Relaxed structures: Fm-3m SrF2(110) on Pm-3m Ca3BiN(110)

3 cells of SrF2(110) on 2 of Ca3BiN(110), with [1-1-2] along [1-10]; the film is strained by −2.5% and −2.5% in the plane and +2.2% along its normal. The learned potential PET-MAD placed the film on the substrate, for up to three pairs of terminations. DFT then relaxed up to 6 Å on each side of the interface, with the rest of the substrate held and the rest of the film rigid, and the same atoms of each slab alone.

The interface (14 Bi, 42 Ca, 54 F, 14 N and 27 Sr atoms), relaxed in r2SCAN+rVV10:
151
Lattice="0 6.897 0 -9.7538 0 0 0 0 56" pbc="T T F"
Ca -7.319 5.337 7.075
Ca -2.442 5.337 7.075
Ca -4.876 3.282 8.394
Ca 0.001 3.282 8.394
N -7.319 3.603 8.434
N -2.442 3.603 8.434
Bi -4.879 6.813 8.428
Bi -0.002 6.813 8.428
Ca -7.314 1.623 9.958
Ca -2.437 1.623 9.958
Ca -7.314 5.089 10.266
Ca -2.437 5.089 10.266
Ca -4.876 0.014 11.849
Ca 0.001 0.014 11.849
N -7.317 0.005 11.866
N -2.44 0.005 11.866
Bi -4.88 3.398 11.864
Bi -0.003 3.398 11.864
Ca -7.315 1.724 13.556
Ca -2.438 1.724 13.556
Ca -7.315 5.173 13.556
Ca -2.438 5.173 13.556
Bi -4.877 0 15.281
Bi 0 0 15.281
N -7.315 3.449 15.281
Ca -4.877 3.449 15.281
N -2.438 3.449 15.281
Ca 0 3.449 15.281
Ca -7.315 1.724 17.005
Ca -2.438 1.724 17.005
Ca -7.315 5.173 17.005
Ca -2.438 5.173 17.005
N -7.315 0 18.729
Ca -4.877 0 18.729
N -2.438 0 18.729
Ca 0 0 18.729
Bi -4.877 3.449 18.729
Bi 0 3.449 18.729
Ca -7.315 1.724 20.453
Ca -2.438 1.724 20.453
Ca -7.315 5.173 20.453
Ca -2.438 5.173 20.453
Bi -4.877 0 22.178
Bi 0 0 22.178
N -7.315 3.449 22.178
Ca -4.877 3.449 22.178
N -2.438 3.449 22.178
Ca 0 3.449 22.178
Ca -7.315 1.724 23.902
Ca -2.438 1.724 23.902
Ca -7.315 5.173 23.902
Ca -2.438 5.173 23.902
Ca -9.744 0.009 25.615
Bi -4.855 3.411 25.634
Bi -0.042 3.428 25.622
N -7.296 6.885 25.575
Ca -4.895 6.896 25.585
N -2.465 0.008 25.663
Ca -7.254 5.099 27.23
Ca -2.524 5.102 27.297
Ca -2.536 1.624 27.407
Ca -7.244 1.676 27.453
Bi -9.629 0.057 28.846
N -7.351 3.504 28.94
Ca -0.089 3.308 28.983
Bi -4.985 6.865 29.101
Ca -4.941 3.378 29.448
N -2.408 3.814 29.399
Ca -7.825 5.001 30.429
Ca -2.27 5.996 30.354
F -9.478 3.565 31.51
Sr -2.281 3.155 31.889
F -4.806 3.614 31.873
Sr -8.597 1.301 32.1
F -1.338 0.954 32.151
F -2.888 5.542 32.435
F -7.708 5.863 32.445
Sr -5.256 5.989 32.447
F -6.252 1.23 32.471
F -2.928 2.395 34.2
F -7.91 2.498 34.225
Sr -2.034 0.038 34.32
F -9.364 0.195 34.291
Sr -5.374 2.459 34.272
F -1.204 4.593 34.288
F -4.47 0.146 34.428
Sr -8.598 4.774 34.399
F -6.107 4.758 34.387
Sr -2.095 3.539 36.343
F -1.292 1.233 36.377
Sr -8.593 1.299 36.379
F -6.159 1.323 36.362
F -4.537 3.548 36.392
F -9.387 3.6 36.433
F -7.788 5.875 36.416
Sr -5.32 5.885 36.437
F -2.86 5.855 36.406
F -9.388 0.148 38.475
F -4.54 0.105 38.475
Sr -2.087 0.126 38.475
F -7.791 2.404 38.475
Sr -5.338 2.425 38.475
F -2.885 2.447 38.475
Sr -8.589 4.724 38.475
F -6.136 4.746 38.475
F -1.289 4.703 38.475
Sr -8.589 1.275 40.562
F -6.136 1.298 40.562
F -1.289 1.255 40.562
F -9.388 3.597 40.562
F -4.54 3.554 40.562
Sr -2.087 3.574 40.562
F -7.791 5.853 40.562
Sr -5.338 5.873 40.562
F -2.885 5.896 40.562
F -9.388 0.148 42.649
F -4.54 0.105 42.649
Sr -2.087 0.126 42.649
F -7.791 2.404 42.649
Sr -5.338 2.425 42.649
F -2.885 2.447 42.649
Sr -8.589 4.724 42.649
F -6.136 4.746 42.649
F -1.289 4.703 42.649
Sr -8.589 1.276 44.717
F -6.133 1.302 44.746
F -1.291 1.251 44.748
F -4.542 3.55 44.748
F -9.384 3.601 44.746
Sr -2.087 3.575 44.717
F -7.793 5.849 44.748
Sr -5.338 5.874 44.717
F -2.881 5.9 44.746
F -9.386 0.148 46.801
F -4.539 0.104 46.799
F -7.79 2.403 46.799
F -2.883 2.447 46.801
F -6.135 4.746 46.801
F -1.288 4.702 46.799
Sr -2.086 0.125 46.879
Sr -5.338 2.424 46.879
Sr -8.589 4.723 46.879
Sr -8.588 1.275 48.769
Sr -2.085 3.574 48.769
Sr -5.337 5.873 48.769
F -6.174 1.241 48.897
F -1.246 1.311 48.904
F -9.425 3.54 48.897
F -4.498 3.61 48.904
F -2.922 5.839 48.897
F -7.749 5.909 48.904

The strained slab of Fm-3m SrF2(110) alone (54 F and 27 Sr atoms), relaxed in r2SCAN+rVV10:
81
Lattice="0 6.897 0 -9.7538 0 0 0 0 30.24" pbc="T T F"
F -6.212 1.221 6.783
F -1.285 1.292 6.78
F -9.463 3.521 6.783
F -4.536 3.59 6.779
F -2.96 5.82 6.784
F -7.787 5.889 6.778
Sr -8.626 1.256 6.914
Sr -2.123 3.556 6.915
Sr -5.373 5.854 6.914
Sr -2.123 0.107 8.802
Sr -5.375 2.406 8.8
Sr -8.627 4.705 8.8
F -9.424 0.129 8.881
F -4.576 0.087 8.882
F -7.827 2.385 8.882
F -2.921 2.428 8.882
F -6.172 4.727 8.881
F -1.325 4.684 8.883
F -1.329 1.231 10.937
F -6.171 1.281 10.939
F -4.58 3.531 10.937
F -9.422 3.58 10.938
F -7.831 5.829 10.938
F -2.92 5.879 10.938
Sr -8.627 1.256 10.966
Sr -2.124 3.555 10.967
Sr -5.376 5.854 10.967
F -9.426 0.128 13.034
F -4.578 0.085 13.034
Sr -2.125 0.106 13.034
F -7.829 2.384 13.034
Sr -5.376 2.405 13.034
F -2.923 2.427 13.034
Sr -8.627 4.704 13.034
F -6.175 4.726 13.034
F -1.327 4.683 13.034
F -1.327 1.234 15.121
Sr -8.627 1.255 15.121
F -6.175 1.278 15.121
F -4.578 3.533 15.121
F -9.426 3.577 15.121
Sr -2.125 3.554 15.121
F -7.829 5.832 15.121
Sr -5.376 5.853 15.121
F -2.923 5.876 15.121
F -9.426 0.128 17.208
F -4.578 0.085 17.208
Sr -2.125 0.106 17.208
F -7.829 2.384 17.208
Sr -5.376 2.405 17.208
F -2.923 2.427 17.208
Sr -8.627 4.704 17.208
F -6.175 4.726 17.208
F -1.327 4.683 17.208
F -1.329 1.231 19.306
Sr -8.627 1.256 19.276
F -6.171 1.282 19.305
F -4.58 3.53 19.306
F -9.422 3.581 19.305
Sr -2.125 3.555 19.276
F -7.831 5.829 19.306
Sr -5.376 5.854 19.276
F -2.919 5.88 19.305
F -9.424 0.128 21.36
F -4.577 0.084 21.357
Sr -2.124 0.105 21.437
F -7.828 2.383 21.357
Sr -5.376 2.404 21.437
F -2.922 2.427 21.36
Sr -8.627 4.703 21.437
F -6.173 4.726 21.36
F -1.326 4.682 21.357
Sr -8.626 1.255 23.327
Sr -2.123 3.554 23.327
Sr -5.375 5.853 23.327
F -6.212 1.221 23.455
F -1.285 1.291 23.462
F -9.463 3.52 23.455
F -4.536 3.59 23.462
F -2.961 5.819 23.455
F -7.787 5.889 23.462
